Relaxed crystal structures

CoPdO2 (R-3m), relaxed in PBE:
{"group": "R-3m", "cell": {"a": 2.862, "c": 17.837}, "sites": [["Pd", "3a", 0, 0, 0], ["Co", "3b", 0, 0, 0.5], ["O", "6c", 0, 0, 0.1128]]}

La2PdO4 (I4/mmm), no spin, relaxed in PBE:
{"group": "I4/mmm", "cell": {"a": 4.088, "c": 12.664}, "sites": [["La", "4e", 0, 0, 0.3486], ["Pd", "2a", 0, 0, 0], ["O", "4c", 0, 0.5, 0], ["O", "4d", 0, 0.5, 0.25]]}

NiPdO2 (R-3m), relaxed in PBE:
{"group": "R-3m", "cell": {"a": 2.908, "c": 17.954}, "sites": [["Pd", "3a", 0, 0, 0], ["Ni", "3b", 0, 0, 0.5], ["O", "6c", 0, 0, 0.1114]]}

CaPd2O4 (I41/a), relaxed in PBE:
{"group": "I4_1/a", "origin": 2, "cell": {"a": 5.828, "c": 10.323}, "sites": [["Ca", "4b", 0, 0.25, 0.625], ["Pd", "8c", 0, 0, 0], ["O", "16f", 0.1569, 0.9569, 0.1693]]}

CaPd3O4 (Pm-3n), relaxed in PBE:
{"group": "Pm-3n", "cell": {"a": 5.816}, "sites": [["Ca", "2a", 0, 0, 0], ["Pd", "6c", 0.25, 0, 0.5], ["O", "8e", 0.25, 0.25, 0.25]]}

LaPd3O4 (Pm-3n), relaxed in PBE:
{"group": "Pm-3n", "cell": {"a": 5.957}, "sites": [["La", "2a", 0, 0, 0], ["Pd", "6c", 0.25, 0, 0.5], ["O", "8e", 0.25, 0.25, 0.25]]}
